Relaxed surfaces of La3Pd3O11 (Pn-3)

Miller indices refer to the conventional cell with roughly a = 9.5 Å. A slab's termination, or an adsorbate's site, needn't be the most stable one. Unless it was free, the lattice is the bulk crystal's, which may come from another functional.

A (100) slab (24 La, 88 O and 24 Pd atoms, net moment 7.3 μB), relaxed in r2SCAN:
136
Lattice="9.4611 0 0 0 9.4611 0 0 0 35.2996" pbc="T T F"
O 8.687 2.334 7.905
La 9.222 0.045 8.391
O 0.707 7.141 8.593
O 6.963 0.509 9.016
O 7.112 4.384 9.039
Pd 7.185 2.491 9.155
O 7.152 7.174 9.242
O 1.429 1.187 9.273
O 3.247 3.225 9.325
La 0.974 3.651 9.251
La 3.819 1.037 9.394
Pd 7.1 5.652 10.518
O 2.356 5.775 10.48
Pd 0.877 7.112 10.521
O 2.4 8.408 10.489
O 5.731 2.437 10.556
O 8.455 2.377 10.589
O 9.105 5.524 10.555
O 5.084 8.636 10.585
Pd 7.059 8.606 10.573
O 9.082 8.732 10.631
O 5.122 5.564 10.679
Pd 3.856 7.067 10.666
O 3.373 1.368 11.522
O 1.337 3.275 11.454
La 3.7 3.738 11.613
O 7.146 7.109 11.846
La 1.125 1.014 11.906
Pd 7.077 2.39 12.058
O 7.09 4.389 12.106
O 7.084 0.389 12.159
O 0.818 7.141 12.533
O 3.946 7.09 12.596
La 0.027 4.725 12.929
La 4.76 0.056 13.023
O 8.678 2.323 13.282
O 5.509 2.47 13.287
O 2.433 5.081 13.674
O 2.335 9.09 13.708
Pd 2.364 7.081 13.804
O 2.371 2.346 13.948
La 5.809 5.729 13.995
La 8.391 8.378 13.981
O 8.104 6.078 14.272
O 6.085 8.057 14.281
O 0.365 0.78 15.226
Pd 2.358 0.886 15.29
O 7.089 1.038 15.268
Pd 5.624 2.374 15.303
Pd 8.575 2.356 15.278
O 7.107 3.691 15.284
Pd 2.377 3.829 15.269
O 0.379 3.924 15.307
O 4.368 3.934 15.287
O 1.049 7.079 15.272
O 3.691 7.075 15.286
O 4.361 0.797 15.361
O 6.111 6.075 16.285
O 8.095 8.071 16.272
O 2.352 2.365 16.609
La 8.406 5.77 16.592
La 5.797 8.366 16.602
O 2.331 5.086 16.846
Pd 2.368 7.085 16.756
O 2.394 9.082 16.856
O 5.53 2.323 17.29
O 8.669 2.391 17.279
La 9.457 9.455 17.634
La 4.726 4.724 17.666
O 0.799 7.053 18.01
O 3.939 7.122 18.021
O 7.125 4.351 18.444
O 7.061 0.356 18.454
Pd 7.099 2.355 18.544
La 3.675 1.039 18.707
La 1.066 3.635 18.698
O 7.083 7.095 18.691
O 1.38 1.344 19.014
O 3.364 3.341 19.028
O 9.092 5.527 19.939
O 5.779 2.349 20.027
O 8.422 2.345 20.013
Pd 7.088 5.616 20.01
O 2.359 5.769 20.032
Pd 0.894 7.105 19.997
Pd 3.845 7.087 20.022
O 2.377 8.421 20.016
Pd 7.107 8.56 20.03
O 5.109 8.654 19.992
O 9.098 8.665 20.013
O 5.096 5.511 20.073
O 3.374 1.347 21.027
O 1.354 3.326 21.019
La 1.078 0.998 21.304
La 3.66 3.648 21.319
O 7.102 7.077 21.351
Pd 7.094 2.35 21.496
O 7.163 0.351 21.626
O 7.066 4.36 21.591
O 3.948 7.053 22.018
O 0.779 7.2 22.013
La 0.03 4.786 22.277
La 4.757 9.456 22.371
O 8.677 2.359 22.703
O 5.549 2.411 22.766
O 2.354 5.119 23.141
Pd 2.347 7.12 23.242
O 2.36 9.12 23.194
La 5.856 5.744 23.393
O 2.415 2.378 23.454
La 8.43 8.468 23.686
O 8.104 6.099 23.777
O 6.068 8.005 23.846
O 0.392 0.833 24.621
Pd 8.587 2.337 24.634
O 4.375 0.794 24.745
O 0.354 3.905 24.715
Pd 2.329 3.876 24.727
O 4.352 4.002 24.668
O 3.725 7.108 24.71
O 1.001 7.168 24.744
Pd 2.37 0.921 24.782
O 7.087 1.045 24.82
Pd 5.607 2.381 24.779
O 7.13 3.677 24.811
La 8.55 5.767 25.905
O 6.16 5.917 26.027
O 7.978 7.955 25.975
La 5.705 8.382 26.049
O 2.421 2.443 26.058
Pd 2.455 7.222 26.145
O 2.233 5.239 26.284
O 2.382 9.115 26.261
O 5.438 2.41 26.707
La 4.491 4.775 26.909
O 3.957 7.065 27.395

A (110) slab (24 La, 88 O and 24 Pd atoms, net moment 7.1 μB), relaxed in r2SCAN with the first 58 atoms held:
136
Lattice="9.4611 0 0 0 13.38 0 0 0 28.7667" pbc="T T F"
O 4.362 2.211 12.036
O 0.369 2.259 11.988
O 5.099 8.901 12.036
O 9.092 8.949 11.988
Pd 2.365 2.302 12.079
Pd 7.096 8.992 12.079
O 7.096 2.41 12.187
O 2.365 4.28 12.187
O 2.365 9.1 12.187
O 7.096 10.97 12.187
O 2.399 0.301 12.299
O 7.062 6.991 12.299
La 0 0 13.122
Pd 5.621 3.345 13.122
Pd 8.571 3.345 13.122
La 0 6.69 13.122
Pd 0.89 10.035 13.122
Pd 3.84 10.035 13.122
O 2.399 6.389 13.945
O 7.062 13.079 13.945
O 2.365 2.41 14.058
O 7.096 4.28 14.058
O 7.096 9.1 14.058
O 2.365 10.97 14.058
Pd 2.365 4.388 14.165
O 4.362 4.479 14.209
Pd 7.096 11.078 14.165
O 5.099 11.169 14.209
O 0.369 4.432 14.257
O 9.092 11.122 14.257
O 5.525 1.909 14.51
O 3.936 8.599 14.51
La 3.668 0 14.625
O 8.666 1.957 14.558
La 5.794 6.69 14.625
O 0.795 8.647 14.558
O 1.368 0 15.056
O 8.093 6.69 15.056
Pd 7.096 1.043 15.424
Pd 2.365 7.733 15.424
O 2.331 4.168 16.166
O 7.13 10.858 16.166
O 5.773 0 16.467
O 8.419 0 16.467
O 3.363 1.411 16.467
La 1.063 1.842 16.467
La 4.731 3.345 16.467
La 8.398 4.848 16.467
O 6.098 5.279 16.467
O 1.042 6.69 16.467
O 3.688 6.69 16.467
O 6.098 8.101 16.467
La 8.398 8.532 16.467
La 4.731 10.035 16.467
La 1.063 11.538 16.467
O 3.363 11.969 16.467
O 7.13 2.522 16.769
O 2.331 9.212 16.769
O 3.859 1.942 7.922
O 5.602 8.632 7.922
La 5.629 0.086 8.035
La 3.832 6.776 8.035
O 1.591 6.675 8.208
O 7.87 13.365 8.208
O 0.858 2.435 8.309
O 8.603 9.125 8.309
Pd 2.299 1.272 8.834
Pd 7.162 7.962 8.834
O 7.287 4.063 9.527
O 2.174 10.753 9.527
O 3.436 5.193 9.586
O 5.876 6.577 9.589
O 6.025 11.883 9.586
O 3.585 13.267 9.589
O 0.994 0.018 9.719
O 6.084 1.389 9.742
La 1.051 4.915 9.658
O 8.467 6.708 9.719
O 3.377 8.079 9.742
La 8.41 11.605 9.658
La 8.436 1.804 9.779
La 1.025 8.494 9.779
La 4.916 3.375 9.88
La 4.545 10.065 9.88
O 2.497 2.634 10.172
O 6.964 9.324 10.172
Pd 7.166 5.61 10.779
Pd 2.295 12.3 10.779
O 1.431 6.636 11.149
O 8.03 13.326 11.149
La 3.665 6.633 11.649
La 5.796 13.323 11.649
O 5.557 4.817 11.742
O 8.713 4.758 11.711
O 0.748 11.448 11.711
O 3.904 11.507 11.742
Pd 2.352 5.675 17.502
Pd 7.109 12.365 17.502
O 1.329 0.017 17.935
O 8.133 6.707 17.935
La 3.71 0.033 18.386
O 0.751 4.803 18.355
O 3.945 4.805 18.38
La 5.751 6.723 18.386
O 5.516 11.495 18.38
O 8.71 11.494 18.355
O 9.127 2.302 18.687
O 0.334 8.992 18.687
O 5.099 2.222 18.789
Pd 7.104 2.271 18.758
O 6.996 4.271 18.788
O 4.362 8.912 18.789
Pd 2.357 8.962 18.758
O 2.465 10.961 18.788
O 7.174 0.307 18.977
O 2.402 2.47 18.968
O 2.287 6.997 18.977
O 7.059 9.16 18.968
La 0.061 0.057 19.787
Pd 0.922 3.5 19.781
Pd 3.89 3.493 19.802
La 9.4 6.747 19.787
Pd 5.571 10.183 19.802
Pd 8.539 10.19 19.781
O 7.126 6.346 20.552
O 2.335 13.036 20.552
O 7.281 2.449 20.693
Pd 7.113 4.422 20.699
O 2.18 9.139 20.693
Pd 2.348 11.112 20.699
O 2.378 4.309 20.756
O 9.083 4.552 20.839
O 7.083 10.999 20.756
O 0.378 11.242 20.839
O 5.193 4.366 20.92
O 4.268 11.056 20.92

A (111) slab (24 La, 88 O and 24 Pd atoms, net moment 7 μB), relaxed in r2SCAN:
136
Lattice="13.38 0 0 6.69 11.5874 0 0 0 27.2891" pbc="T T F"
O 0 0 7.833
O 4.993 2.283 8.789
O 8.906 3.182 8.789
O 6.171 6.122 8.789
Pd 5.713 0.558 8.928
La 13.506 2.168 8.915
Pd 10.04 4.668 8.928
O 15.77 6.249 8.851
Pd 4.317 6.361 8.928
O 10.906 6.393 8.851
La 8.504 10.395 8.915
O 13.463 10.533 8.851
La 18.13 10.613 8.915
O 9.372 0.026 9.408
O 2.026 3.458 9.408
O 8.671 8.104 9.408
O 11.479 3.713 9.777
O 17.805 8.085 9.777
O 10.856 11.377 9.777
La 6.69 3.862 9.938
O 1.483 0.767 10.074
O 11.975 0.901 10.074
O 6.613 9.92 10.074
O 6.931 1.124 10.308
O 4.198 5.023 10.308
O 8.941 5.44 10.308
O 13.634 5.364 10.314
O 11.209 8.686 10.314
O 15.298 9.125 10.314
Pd 15.57 5.117 10.442
Pd 10.026 7.132 10.442
Pd 14.544 10.926 10.442
La 9.937 1.854 10.875
La 3.327 2.055 10.875
La 6.806 7.679 10.875
La 13.38 7.725 10.918
O 13.354 2.746 11.545
Pd 12.313 4.452 11.465
Pd 16.748 8.438 11.465
O 9.081 10.237 11.545
O 17.705 10.192 11.545
Pd 11.079 10.285 11.465
O 8.065 3.021 11.685
O 5.274 3.092 11.685
O 6.731 5.474 11.685
O 11.398 6.229 11.671
O 15.666 6.757 11.671
O 13.075 10.189 11.671
La 0 0 11.822
O 8.608 0.079 12.129
O 2.454 4.093 12.129
O 9.008 7.416 12.129
O 4.449 0.4 12.5
O 10.809 3.653 12.5
O 4.812 7.535 12.5
O 11.188 0.887 12.933
O 1.865 1.455 12.933
O 7.018 9.245 12.933
La 6.651 1.734 13.064
La 8.553 4.893 13.064
O 13.295 4.921 13.104
La 4.866 4.961 13.064
O 15.851 9.053 13.104
O 10.994 9.201 13.104
Pd 14.373 3.245 13.174
O 13.38 7.725 13.222
Pd 9.004 9.105 13.174
Pd 16.764 10.825 13.174
Pd 3.306 0.762 14.115
Pd 11.066 2.482 14.115
O 6.69 3.862 14.067
Pd 5.697 8.343 14.115
O 9.076 2.387 14.185
O 4.219 2.535 14.185
La 15.204 6.627 14.225
O 6.775 6.666 14.185
La 11.517 6.694 14.225
La 13.419 9.854 14.225
O 13.052 2.342 14.356
O 18.205 10.132 14.356
O 8.882 10.7 14.356
O 15.258 4.053 14.789
O 9.261 7.935 14.789
O 15.621 11.187 14.789
O 11.062 4.172 15.16
O 17.616 7.494 15.16
O 11.462 11.509 15.16
La 0 0 15.467
O 6.995 1.399 15.618
O 4.404 4.831 15.618
O 8.672 5.358 15.618
O 13.339 6.114 15.604
O 14.796 8.495 15.604
O 12.005 8.566 15.604
O 2.365 1.396 15.744
O 10.989 1.35 15.744
O 6.716 8.841 15.744
Pd 8.991 1.302 15.824
Pd 3.322 3.15 15.824
Pd 7.757 7.136 15.824
La 6.69 3.862 16.372
La 13.264 3.909 16.414
La 16.743 9.533 16.414
La 10.133 9.734 16.414
Pd 5.526 0.661 16.847
Pd 10.044 4.455 16.847
Pd 4.5 6.471 16.847
O 4.772 2.462 16.975
O 8.861 2.902 16.975
O 11.129 6.147 16.981
O 6.436 6.223 16.975
O 15.872 6.564 16.981
O 13.139 10.463 16.981
O 13.457 1.667 17.216
O 8.095 10.687 17.216
O 18.587 10.821 17.216
La 13.38 7.725 17.351
O 9.214 0.21 17.512
O 2.265 3.503 17.512
O 8.591 7.874 17.512
O 11.399 3.484 17.881
O 18.044 8.13 17.881
O 10.698 11.561 17.881
La 1.94 0.975 18.375
O 6.607 1.054 18.438
La 11.566 1.193 18.375
O 9.164 5.194 18.438
Pd 15.753 5.226 18.361
O 4.3 5.339 18.438
Pd 10.03 6.919 18.361
La 6.564 9.42 18.375
Pd 14.357 11.029 18.361
O 13.899 5.466 18.5
O 11.164 8.405 18.5
O 15.077 9.304 18.5
O 0 0 19.456
